Relaxed crystal structures

Sb2AsTe (R-3m), relaxed in r2SCAN:
{"group": "R-3m", "cell": {"a": 4.268, "c": 21.08}, "sites": [["Sb", "6c", 0, 0, 0.2588], ["As", "3a", 0, 0, 0], ["Te", "3b", 0, 0, 0.5]]}

Pd2BiPo (P-6m2), relaxed in r2SCAN:
{"group": "P-6m2", "cell": {"a": 4.316, "c": 5.733}, "sites": [["Pd", "2g", 0, 0, 0.2461], ["Bi", "1c", "1/3", "2/3", 0], ["Po", "1f", "2/3", "1/3", 0.5]]}

Y2ZnTe (Cmcm), relaxed in r2SCAN:
{"group": "Cmcm", "cell": {"a": 4.202, "b": 23.676, "c": 4.282}, "sites": [["Y", "4c", 0, 0.0628, 0.25], ["Y", "4c", 0, 0.3339, 0.25], ["Zn", "4c", 0, 0.4624, 0.25], ["Te", "4c", 0, 0.1952, 0.25]]}
